Relaxed crystal structures

CuInCr4Te8 (F-43m), relaxed in r2SCAN:
{"group": "F-43m", "cell": {"a": 11.501}, "sites": [["Cu", "4a", 0, 0, 0], ["In", "4c", 0.25, 0.25, 0.25], ["Cr", "16e", 0.6294, 0.6294, 0.6294], ["Te", "16e", 0.3893, 0.3893, 0.3893], ["Te", "16e", 0.8674, 0.8674, 0.8674]]}

CuGaCr4Te8 (F-43m), relaxed in r2SCAN:
{"group": "F-43m", "cell": {"a": 11.361}, "sites": [["Cu", "4a", 0, 0, 0], ["Ga", "4c", 0.25, 0.25, 0.25], ["Cr", "16e", 0.6288, 0.6288, 0.6288], ["Te", "16e", 0.385, 0.385, 0.385], ["Te", "16e", 0.8678, 0.8678, 0.8678]]}

CuCoMn4S8 (F-43m), relaxed in r2SCAN:
{"group": "F-43m", "cell": {"a": 9.899}, "sites": [["Cu", "4a", 0, 0, 0], ["Co", "4c", 0.25, 0.25, 0.25], ["Mn", "16e", 0.6254, 0.6254, 0.6254], ["S", "16e", 0.38, 0.38, 0.38], ["S", "16e", 0.8687, 0.8687, 0.8687]]}

CuMn4GaS8 (F-43m), relaxed in r2SCAN:
{"group": "F-43m", "cell": {"a": 10.062}, "sites": [["Cu", "4a", 0, 0, 0], ["Ga", "4c", 0.25, 0.25, 0.25], ["Mn", "16e", 0.6293, 0.6293, 0.6293], ["S", "16e", 0.3821, 0.3821, 0.3821], ["S", "16e", 0.87, 0.87, 0.87]]}
